Relaxed structures: P-4m2 HgCdTe2(001) [zincblende (100)] on Pnma YF3(010)

4 cells of HgCdTe2(001) on 3 of YF3(010), with [1-10] along [100]; the film is strained by −0.1% and −2.3% in the plane and +1.8% along its normal. The learned potential PET-MAD placed the film on the substrate, for up to three pairs of terminations. DFT then relaxed up to 6 Å on each side of the interface, with the rest of the substrate held and the rest of the film rigid, and the same atoms of each slab alone.

The strained slab of P-4m2 HgCdTe2(001) [zincblende (100)] alone (16 Cd, 16 Hg and 32 Te atoms), relaxed in r2SCAN+rVV10:
64
Lattice="0 6.3697 0 -13.0189 0 0 0 0 38.4" pbc="T T F"
Hg -12.897 5.52 7.348
Hg -6.389 5.517 7.346
Te -8.256 1.001 7.468
Te -1.748 1.004 7.468
Te -11.018 3.673 7.458
Te -4.509 3.673 7.458
Cd -12.886 2.339 9.193
Cd -6.376 2.339 9.193
Cd -9.636 5.519 9.178
Cd -3.127 5.519 9.178
Te -11.269 0.73 10.849
Te -4.76 0.731 10.849
Te -8.002 3.939 10.849
Te -1.493 3.939 10.849
Hg -9.641 2.34 12.523
Hg -3.132 2.34 12.523
Hg -12.896 5.525 12.523
Hg -6.386 5.525 12.523
Te -8.014 0.747 14.199
Te -1.504 0.747 14.199
Te -11.268 3.932 14.199
Te -4.759 3.932 14.199
Cd -12.896 2.34 15.861
Cd -6.386 2.34 15.861
Cd -9.641 5.525 15.861
Cd -3.132 5.525 15.861
Te -11.268 0.747 17.523
Te -4.759 0.747 17.523
Te -8.014 3.932 17.523
Te -1.504 3.932 17.523
Hg -9.641 2.34 19.199
Hg -3.132 2.34 19.199
Hg -12.896 5.525 19.199
Hg -6.386 5.525 19.199
Te -8.014 0.747 20.875
Te -1.504 0.747 20.875
Te -11.268 3.932 20.875
Te -4.759 3.932 20.875
Cd -12.896 2.34 22.536
Cd -6.386 2.34 22.536
Cd -9.641 5.525 22.536
Cd -3.132 5.525 22.536
Te -11.268 0.747 24.198
Te -4.759 0.747 24.198
Te -8.014 3.932 24.198
Te -1.504 3.932 24.198
Hg -9.641 2.34 25.874
Hg -3.132 2.34 25.874
Hg -12.896 5.525 25.874
Hg -6.386 5.525 25.874
Te -8.025 0.758 27.548
Te -1.515 0.758 27.548
Te -11.265 3.92 27.549
Te -4.755 3.92 27.549
Cd -12.907 2.346 29.217
Cd -6.397 2.346 29.217
Cd -9.653 5.534 29.206
Cd -3.143 5.534 29.206
Te -11.521 0.501 30.939
Te -5.012 0.501 30.939
Te -7.772 4.201 30.932
Te -1.263 4.201 30.932
Hg -9.645 2.35 31.054
Hg -3.136 2.35 31.054
